Relaxed structures: C2/c SrAl4O7(001) on Pn-3m SiC2N4(110)

2 cells of SrAl4O7(001) on 2 of SiC2N4(110), with [010] along [1-10]; the film is strained by +4.2% and +2.1% in the plane and −2.0% along its normal. The learned potential PET-MAD placed the film on the substrate, for up to three pairs of terminations. DFT then relaxed up to 6 Å on each side of the interface, with the rest of the substrate held and the rest of the film rigid, and the same atoms of each slab alone.

The interface (56 Al, 32 C, 64 N, 98 O, 16 Si and 14 Sr atoms), relaxed in r2SCAN+rVV10:
280
Lattice="0 9.3895 0 -13.2788 0 0 0 0 50.4" pbc="T T F"
N -11.445 4.974 6.584
N -4.805 4.974 6.584
C -11.819 5.056 7.701
C -5.18 5.056 7.701
N -12.145 5.14 8.926
N -5.506 5.14 8.926
N -8.616 1.501 9.807
N -1.976 1.501 9.807
C -8.211 2.673 9.923
C -1.571 2.673 9.923
N -7.821 6.465 9.946
N -1.181 6.465 9.946
N -7.727 3.739 9.994
N -1.087 3.739 9.994
Si -6.686 5.148 10.03
Si -0.047 5.148 10.03
C -8.546 7.362 10.161
C -1.906 7.362 10.161
N -9.402 8.237 10.405
N -2.762 8.237 10.405
Si -9.59 0.442 10.559
Si -2.95 0.442 10.559
N -10.851 1.003 11.46
N -4.212 1.003 11.46
N -12.755 5.235 11.62
N -6.115 5.235 11.62
C -11.583 0.453 12.283
C -4.943 0.453 12.283
C -11.822 4.982 12.346
C -5.182 4.982 12.346
N -12.313 0 13.091
N -5.674 0 13.091
N -10.925 4.695 13.091
N -4.286 4.695 13.091
Si -6.639 0 14.457
Si 0 0 14.457
N -7.605 1.366 14.457
N -0.966 1.366 14.457
C -8.299 2.347 14.457
C -1.66 2.347 14.457
N -8.993 3.329 14.457
N -2.354 3.329 14.457
Si -9.959 4.695 14.457
Si -3.32 4.695 14.457
N -8.993 6.061 14.457
N -2.354 6.061 14.457
C -8.299 7.042 14.457
C -1.66 7.042 14.457
N -7.605 8.024 14.457
N -0.966 8.024 14.457
N -12.313 0 15.823
N -5.674 0 15.823
N -10.925 4.695 15.823
N -4.286 4.695 15.823
C -11.619 0 16.805
C -4.98 0 16.805
C -11.619 4.695 16.805
C -4.98 4.695 16.805
N -10.925 0 17.786
N -4.286 0 17.786
N -12.313 4.695 17.786
N -5.674 4.695 17.786
Si -9.959 0 19.152
Si -3.32 0 19.152
N -8.993 1.366 19.152
N -2.354 1.366 19.152
C -8.299 2.347 19.152
C -1.66 2.347 19.152
N -7.605 3.329 19.152
N -0.966 3.329 19.152
Si -6.639 4.695 19.152
Si 0 4.695 19.152
N -7.605 6.061 19.152
N -0.966 6.061 19.152
C -8.299 7.042 19.152
C -1.66 7.042 19.152
N -8.993 8.024 19.152
N -2.354 8.024 19.152
N -11.024 0.009 20.459
N -4.325 0.008 20.502
C -5.53 0.094 20.582
N -12.303 4.647 20.577
N -5.69 4.681 20.567
N -6.734 0.181 20.7
C -12.16 9.365 20.844
N -0.024 9.302 21.252
C -11.758 4.537 21.641
C -5.132 4.69 21.634
N -1.936 1.729 22.131
N -8.861 8.5 22.145
C -1.924 2.937 22.202
N -1.945 4.151 22.23
Si -7.423 9.363 22.257
Si -0.799 0.572 22.613
N -11.223 4.404 22.742
N -4.593 4.672 22.731
C -9.148 7.466 22.698
N -7.705 1.539 22.843
C -8.118 2.654 22.911
N -8.455 3.826 22.987
N -2.764 6.668 23.041
N -6.265 8.486 23.137
N -9.491 6.433 23.201
C -2.139 7.672 23.237
Si -3.002 5.009 23.284
Si -9.726 4.81 23.452
N -1.549 8.709 23.469
N -12.934 1.378 23.624
C -5.549 9.134 23.909
C -12.015 0.607 23.998
N -11.171 9.251 24.392
N -4.883 0.31 24.708
O -2.663 4.566 24.8
O -9.727 4.693 25.151
O -8.304 8.529 25.455
O -2.419 0.81 26.011
O -8.59 2.139 25.95
Sr -0.636 2.389 26.042
O -6.805 4.612 26.011
O -2.023 7.074 26.046
Al -11.569 8.703 26.141
Al -4.13 0.889 26.24
Al -8.325 3.771 26.162
Sr -6.487 7.511 26.198
Al -10.856 5.441 26.268
Al -2.44 5.449 26.333
Al -8.696 0.474 26.432
Al -1.569 8.691 26.392
O -13.206 9.298 26.356
O -11.473 6.977 26.485
O -4.844 2.386 26.825
Al -5.395 4.011 26.81
O -10.403 0.218 27.113
O -4.058 5.162 27.08
O -11.471 4.302 27.361
O -4.598 9.011 27.399
O -1.334 4.622 27.461
O -7.663 0.255 27.89
O -8.752 4.229 27.903
O -1.846 8.634 28.224
O -0.948 2.081 28.508
O -7.58 6.845 28.487
Al -10.367 3.72 28.618
O -5.894 4.402 28.628
Al -3.558 8.408 28.671
Al -10.829 0.418 28.821
Sr -12.689 6.371 28.779
Al -0.695 0.406 28.932
Sr -5.802 1.403 28.922
Al -7.526 5.17 28.864
Al -4.244 5.191 28.878
Al -1.406 3.702 28.98
O -12.404 9.018 28.953
Al -7.976 8.444 29.102
O -10.684 2.125 29.24
O -4.021 6.835 29.32
O -3.08 4.065 29.643
O -9.641 8.767 29.697
O -10.56 4.86 29.942
O -3.92 0.135 29.984
O -0.354 4.326 30.265
O -6.899 8.88 30.43
O -1.156 0.312 30.667
O -7.795 5.007 30.667
O -6.79 2.254 31.098
O -0.151 6.948 31.098
Al -2.841 0.664 31.23
Al -9.48 5.359 31.23
Al -3.423 3.95 31.433
Al -10.062 8.645 31.433
O -11.652 0.023 31.467
Sr -11.662 2.8 31.472
Al -6.597 3.943 31.505
O -5.013 4.718 31.467
Sr -5.023 7.495 31.472
Al -13.236 8.638 31.505
Al -7.189 0.658 31.713
Al -0.55 5.352 31.713
O -3.23 2.263 31.844
O -9.87 6.957 31.844
O -8.878 0.323 32.278
O -2.238 5.018 32.278
O -9.772 4.219 32.542
O -3.133 8.914 32.542
O -6.119 0.16 33.005
O -12.758 4.854 33.005
O -7.013 4.057 33.269
O -0.373 8.751 33.269
O -12.665 2.115 33.702
O -6.026 6.809 33.702
Al -8.701 3.72 33.834
Al -2.061 8.415 33.834
Al -9.293 0.435 34.042
Al -2.654 5.129 34.042
Al -12.466 0.43 34.114
Sr -4.231 1.575 34.072
O -4.238 4.356 34.076
Al -5.827 5.124 34.114
Sr -10.87 6.27 34.072
O -10.878 9.051 34.076
Al -13.051 3.714 34.317
Al -6.411 8.409 34.317
O -9.101 2.125 34.449
O -2.462 6.819 34.449
O -1.456 4.067 34.88
O -8.095 8.761 34.88
O -2.345 0.172 35.143
O -8.985 4.867 35.143
O -11.982 4.205 35.614
O -5.343 8.9 35.614
O -12.87 0.312 35.878
O -6.231 5.007 35.878
O -5.226 2.254 36.308
O -11.865 6.948 36.308
Al -1.276 0.664 36.441
Al -7.916 5.359 36.441
Al -1.859 3.95 36.644
Al -8.498 8.645 36.644
O -10.088 0.023 36.677
Sr -10.098 2.8 36.682
Al -5.032 3.943 36.715
O -3.449 4.718 36.677
Sr -3.458 7.495 36.682
Al -11.672 8.638 36.715
Al -5.625 0.658 36.923
Al -12.264 5.352 36.923
O -1.666 2.263 37.054
O -8.305 6.957 37.054
O -7.313 0.323 37.489
O -0.674 5.018 37.489
O -8.207 4.219 37.752
O -1.568 8.914 37.752
O -4.568 0.184 38.222
O -11.208 4.879 38.222
O -5.426 4.091 38.464
O -12.065 8.786 38.464
O -11.131 2.196 38.851
O -4.492 6.89 38.851
Al -7.111 3.772 39.077
Al -0.471 8.467 39.077
Al -7.695 0.498 39.247
Al -1.056 5.193 39.247
Al -11.024 0.556 39.343
Sr -2.553 1.45 39.276
Al -4.385 5.251 39.343
Sr -9.192 6.145 39.276
Al -11.536 3.749 39.544
O -2.711 4.5 39.544
Al -4.896 8.444 39.544
O -9.351 9.195 39.544
O -7.45 2.158 39.673
O -0.811 6.853 39.673
O -13.223 4.096 40.082
O -6.584 8.791 40.082
O -0.656 0.296 40.298
O -7.295 4.991 40.298
O -10.48 4.363 40.819
O -3.84 9.058 40.819
O -11.269 0.401 41.102
O -4.63 5.096 41.102
O -3.628 2.387 41.378
Al -3.226 4.067 41.353
O -10.267 7.082 41.378
Al -9.866 8.761 41.353
Al -12.978 0.661 41.807
Al -4.46 0.962 41.764
Al -6.338 5.356 41.807
Al -11.1 5.656 41.764
Al -0.217 3.952 41.932
Al -6.857 8.646 41.932
O -13.105 2.338 42.197
Sr -7.895 2.45 42.195
O -1.835 4.595 42.179
O -6.465 7.032 42.197
Sr -1.256 7.145 42.195
O -8.474 9.29 42.179
O -5.948 0.683 42.497
O -12.587 5.378 42.497
O -6.645 4.1 42.905
O -0.005 8.795 42.905

The slab of Pn-3m SiC2N4(110) alone (32 C, 64 N and 16 Si atoms), relaxed in r2SCAN+rVV10:
112
Lattice="0 9.3895 0 -13.2788 0 0 0 0 33.6" pbc="T T F"
N -11.445 4.974 7.216
N -4.805 4.974 7.216
C -11.819 5.056 8.333
C -5.18 5.056 8.333
N -12.145 5.14 9.558
N -5.506 5.14 9.558
N -8.616 1.501 10.439
N -1.976 1.501 10.439
C -8.211 2.673 10.555
C -1.571 2.673 10.555
N -7.727 3.739 10.626
N -1.087 3.739 10.626
N -7.821 6.465 10.578
N -1.181 6.465 10.578
Si -6.686 5.148 10.662
Si -0.047 5.148 10.662
C -8.546 7.362 10.792
C -1.906 7.362 10.792
N -9.402 8.237 11.037
N -2.762 8.237 11.037
Si -9.59 0.442 11.191
Si -2.95 0.442 11.191
N -10.851 1.003 12.092
N -4.212 1.003 12.092
N -12.755 5.235 12.252
N -6.115 5.235 12.252
C -11.583 0.453 12.915
C -4.943 0.453 12.915
C -11.822 4.982 12.977
C -5.182 4.982 12.977
N -12.313 0 13.723
N -5.674 0 13.723
N -10.925 4.695 13.723
N -4.286 4.695 13.723
Si -6.639 0 15.089
Si 0 0 15.089
N -7.605 1.366 15.089
N -0.966 1.366 15.089
C -8.299 2.347 15.089
C -1.66 2.347 15.089
N -8.993 3.329 15.089
N -2.354 3.329 15.089
Si -9.959 4.695 15.089
Si -3.32 4.695 15.089
N -8.993 6.061 15.089
N -2.354 6.061 15.089
C -8.299 7.042 15.089
C -1.66 7.042 15.089
N -7.605 8.024 15.089
N -0.966 8.024 15.089
N -12.313 0 16.455
N -5.674 0 16.455
N -10.925 4.695 16.455
N -4.286 4.695 16.455
C -11.619 0 17.437
C -4.98 0 17.437
C -11.619 4.695 17.437
C -4.98 4.695 17.437
N -10.925 0 18.418
N -4.286 0 18.418
N -12.313 4.695 18.418
N -5.674 4.695 18.418
Si -9.959 0 19.784
Si -3.32 0 19.784
N -8.993 1.366 19.784
N -2.354 1.366 19.784
C -8.299 2.347 19.784
C -1.66 2.347 19.784
N -7.605 3.329 19.784
N -0.966 3.329 19.784
Si -6.639 4.695 19.784
Si 0 4.695 19.784
N -7.605 6.061 19.784
N -0.966 6.061 19.784
C -8.299 7.042 19.784
C -1.66 7.042 19.784
N -8.993 8.024 19.784
N -2.354 8.024 19.784
N -10.965 0.018 21.138
N -4.287 9.356 21.147
N -12.33 4.663 21.179
N -5.676 4.72 21.173
C -5.048 0.691 21.76
C -11.384 5.088 21.807
C -11.918 9.107 21.803
C -5.026 4.498 22.14
N -5.816 1.407 22.348
N -10.437 5.457 22.444
N -12.9 8.823 22.455
N -8.616 7.38 23.042
N -4.358 4.315 23.14
C -8.236 8.494 23.363
N -7.904 0.229 23.608
Si -9.498 6.107 23.705
Si -6.626 1.349 23.881
N -7.383 2.852 24.035
Si -3.031 3.982 24.007
N -1.226 7.37 24.087
Si -0.173 8.706 24.051
C -7.965 3.879 24.185
N -2.647 2.446 24.307
C -1.702 6.321 24.346
C -1.841 1.532 24.41
N -8.525 4.937 24.387
N -0.945 0.752 24.473
N -2.132 5.198 24.61
N -10.537 6.676 24.942
C -11.356 7.556 25.011
N -3.647 8.968 25.049
C -4.609 0.263 25.083
N -5.619 1.054 25.145
N -12.187 8.442 25.14

The strained slab of C2/c SrAl4O7(001) alone (56 Al, 98 O and 14 Sr atoms), relaxed in r2SCAN+rVV10:
168
Lattice="0 9.3895 0 -13.2788 0 0 0 0 30.72" pbc="T T F"
O -1.028 3.949 6.542
O -7.667 8.644 6.542
O -1.687 0.525 6.934
O -8.326 5.219 6.934
O -7.821 2.191 7.235
Sr -13.04 2.284 7.169
O -1.182 6.886 7.235
Sr -6.401 6.979 7.169
O -5.795 4.448 7.281
O -12.435 9.143 7.281
Al -7.413 3.8 7.508
Al -0.773 8.495 7.508
Al -7.939 0.516 7.633
Al -1.3 5.211 7.633
Al -3.163 0.828 7.677
Al -9.803 5.523 7.677
O -4.001 2.249 8.068
Al -4.392 3.933 8.092
O -10.64 6.944 8.068
Al -11.031 8.628 8.092
O -9.637 0.269 8.357
O -2.997 4.964 8.357
O -10.415 4.242 8.642
O -3.776 8.937 8.642
O -6.965 0.164 9.132
O -0.326 4.859 9.132
O -7.679 3.951 9.364
O -1.039 8.646 9.364
O -0.174 2.012 9.74
O -6.814 6.707 9.74
Al -9.363 3.616 9.909
O -4.913 4.357 9.908
Al -2.723 8.31 9.909
O -11.552 9.052 9.908
Al -9.881 0.417 10.11
Al -3.242 5.112 10.11
Al -13.204 0.356 10.188
Sr -5.077 1.303 10.156
Al -6.565 5.051 10.188
Sr -11.716 5.998 10.156
Al -0.516 3.627 10.338
Al -7.155 8.322 10.338
O -9.765 2.059 10.602
O -3.126 6.754 10.602
O -2.19 3.949 10.97
O -8.83 8.644 10.97
O -3.048 0.049 11.233
O -9.687 4.743 11.233
O -12.717 4.077 11.675
O -6.077 8.772 11.675
O -0.295 0.18 11.957
O -6.934 4.875 11.957
O -5.929 2.121 12.388
O -12.568 6.816 12.388
Al -1.98 0.532 12.52
Al -8.619 5.226 12.52
Al -2.562 3.818 12.723
Al -9.202 8.513 12.723
Sr -10.801 2.668 12.762
Al -5.736 3.811 12.795
O -4.152 4.586 12.757
Sr -4.162 7.362 12.762
Al -12.375 8.506 12.795
O -10.791 9.281 12.757
Al -6.328 0.525 13.002
Al -12.968 5.22 13.002
O -2.369 2.131 13.133
O -9.009 6.825 13.133
O -8.017 0.191 13.568
O -1.377 4.886 13.568
O -8.911 4.087 13.832
O -2.272 8.781 13.832
O -5.258 0.028 14.295
O -11.897 4.722 14.295
O -6.152 3.924 14.558
O -12.791 8.619 14.558
O -11.804 1.982 14.991
O -5.165 6.677 14.991
Al -7.84 3.588 15.124
Al -1.2 8.283 15.124
Al -8.432 0.302 15.332
Al -1.793 4.997 15.332
Al -11.605 0.297 15.404
Sr -3.37 1.443 15.362
O -3.377 4.224 15.366
Al -4.966 4.992 15.404
Sr -10.009 6.138 15.362
O -10.017 8.919 15.366
Al -12.19 3.582 15.606
Al -5.55 8.276 15.606
O -8.24 1.992 15.738
O -1.601 6.687 15.738
O -0.595 3.934 16.169
O -7.234 8.629 16.169
O -1.484 0.04 16.433
O -8.124 4.735 16.433
O -11.121 4.073 16.904
O -4.482 8.768 16.904
O -12.009 0.18 17.167
O -5.37 4.875 17.167
O -4.365 2.121 17.598
O -11.004 6.816 17.598
Al -0.415 0.532 17.73
Al -7.055 5.226 17.73
Al -0.998 3.818 17.933
Al -7.637 8.513 17.933
Sr -9.237 2.668 17.972
Al -4.171 3.811 18.005
O -2.587 4.586 17.967
Sr -2.597 7.362 17.972
Al -10.811 8.506 18.005
O -9.227 9.281 17.967
Al -4.764 0.525 18.213
Al -11.403 5.22 18.213
O -0.805 2.131 18.343
O -7.444 6.825 18.343
O -6.452 0.191 18.778
O -13.092 4.886 18.778
O -7.346 4.087 19.042
O -0.707 8.781 19.042
O -3.707 0.052 19.512
O -10.347 4.747 19.512
O -4.564 3.958 19.754
O -11.204 8.653 19.754
O -10.27 2.063 20.141
O -3.631 6.758 20.141
Al -6.25 3.64 20.366
Al -12.889 8.335 20.366
Al -6.834 0.366 20.537
Al -0.195 5.061 20.537
Al -10.163 0.424 20.633
Sr -1.692 1.318 20.566
Al -3.524 5.119 20.633
Sr -8.331 6.013 20.566
Al -10.675 3.617 20.833
O -1.85 4.368 20.834
Al -4.035 8.312 20.833
O -8.49 9.063 20.834
O -6.589 2.026 20.963
O -13.229 6.721 20.963
O -12.362 3.964 21.372
O -5.723 8.659 21.372
O -13.073 0.164 21.588
O -6.434 4.859 21.588
O -9.619 4.231 22.109
O -2.979 8.926 22.109
O -10.408 0.269 22.391
O -3.769 4.964 22.391
Al -2.365 3.934 22.642
Al -9.005 8.629 22.642
O -2.767 2.255 22.667
O -9.406 6.95 22.667
Al -12.117 0.529 23.096
Al -3.599 0.83 23.053
Al -5.477 5.224 23.096
Al -10.239 5.524 23.053
Al -12.635 3.82 23.222
Al -5.996 8.514 23.222
O -12.244 2.205 23.487
Sr -7.034 2.318 23.484
O -0.974 4.463 23.469
O -5.604 6.9 23.487
Sr -0.395 7.012 23.484
O -7.613 9.158 23.469
O -5.087 0.551 23.786
O -11.726 5.246 23.786
O -5.784 3.968 24.195
O -12.423 8.662 24.195
